Relaxed crystal structures

HgIr2S4 (Fd-3m), relaxed in r2SCAN+rVV10:
{"group": "Fd-3m", "origin": 2, "cell": {"a": 10.202}, "sites": [["Hg", "8a", 0.125, 0.125, 0.125], ["Ir", "16d", 0.5, 0.5, 0.5], ["S", "32e", 0.2688, 0.2688, 0.2688]]}

CdPt4S5 (I-4m2), relaxed in r2SCAN+rVV10:
{"group": "I-4m2", "cell": {"a": 3.55, "c": 31.003}, "sites": [["Cd", "2c", 0, 0.5, 0.25], ["Pt", "4f", 0, 0.5, 0.0486], ["Pt", "4f", 0, 0.5, 0.8552], ["S", "2a", 0, 0, 0], ["S", "4e", 0, 0, 0.097], ["S", "4e", 0, 0, 0.1937]]}

Cd3PtS4 (P-43m), relaxed in r2SCAN+rVV10:
{"group": "P-43m", "cell": {"a": 5.752}, "sites": [["Pt", "1a", 0, 0, 0], ["Cd", "3c", 0, 0.5, 0.5], ["S", "4e", 0.2386, 0.2386, 0.2386]]}

Pb3CdS4 (R-3m), relaxed in r2SCAN+rVV10:
{"group": "R-3m", "cell": {"a": 4.107, "c": 40.328}, "sites": [["Cd", "3a", 0, 0, 0], ["Pb", "3b", 0, 0, 0.5], ["Pb", "6c", 0, 0, 0.2537], ["S", "6c", 0, 0, 0.1231], ["S", "6c", 0, 0, 0.3689]]}

PbCdS2 (R-3m), relaxed in r2SCAN+rVV10:
{"group": "R-3m", "cell": {"a": 4.016, "c": 19.731}, "sites": [["Cd", "3a", 0, 0, 0], ["Pb", "3b", 0, 0, 0.5], ["S", "6c", 0, 0, 0.2589]]}

CdSnS2 (R-3m), relaxed in r2SCAN+rVV10:
{"group": "R-3m", "cell": {"a": 3.989, "c": 19.303}, "sites": [["Cd", "3a", 0, 0, 0], ["Sn", "3b", 0, 0, 0.5], ["S", "6c", 0, 0, 0.256]]}

Pb2CdS3 (P3m1), relaxed in r2SCAN+rVV10:
{"group": "P3m1", "cell": {"a": 8.167, "c": 9.988}, "sites": [["Cd", "3d", 0.5015, 0.4985, 0], ["Cd", "1c", "2/3", "1/3", 0.3226], ["Pb", "1a", 0, 0, 0.001], ["Pb", "1b", "1/3", "2/3", 0.6695], ["Pb", "3d", 0.1678, 0.8322, 0.3225], ["Pb", "3d", 0.8313, 0.1687, 0.6685], ["S", "1b", "1/3", "2/3", 0.143], ["S", "3d", 0.8202, 0.1798, 0.1562], ["S", "1a", 0, 0, 0.4975], ["S", "3d", 0.5089, 0.4911, 0.4885], ["S", "1c", "2/3", "1/3", 0.852], ["S", "3d", 0.1747, 0.8253, 0.8469]]}

Pb2CdS3 (P-3m1), relaxed in r2SCAN+rVV10:
{"group": "P-3m1", "cell": {"a": 4.076, "c": 10.012}, "sites": [["Cd", "1a", 0, 0, 0], ["Pb", "2d", "1/3", "2/3", 0.6766], ["S", "2d", "1/3", "2/3", 0.1445], ["S", "1b", 0, 0, 0.5]]}

PbCd2S3 (P-3m1), relaxed in r2SCAN+rVV10:
{"group": "P-3m1", "cell": {"a": 3.95, "c": 9.729}, "sites": [["Pb", "1a", 0, 0, 0], ["Cd", "2d", "1/3", "2/3", 0.6569], ["S", "2d", "1/3", "2/3", 0.1897], ["S", "1b", 0, 0, 0.5]]}

PbCd2S3 (P-3m1), relaxed in r2SCAN:
{"group": "P-3m1", "cell": {"a": 3.97, "c": 9.774}, "sites": [["Pb", "1a", 0, 0, 0], ["Cd", "2d", "1/3", "2/3", 0.657], ["S", "2d", "1/3", "2/3", 0.1895], ["S", "1b", 0, 0, 0.5]]}
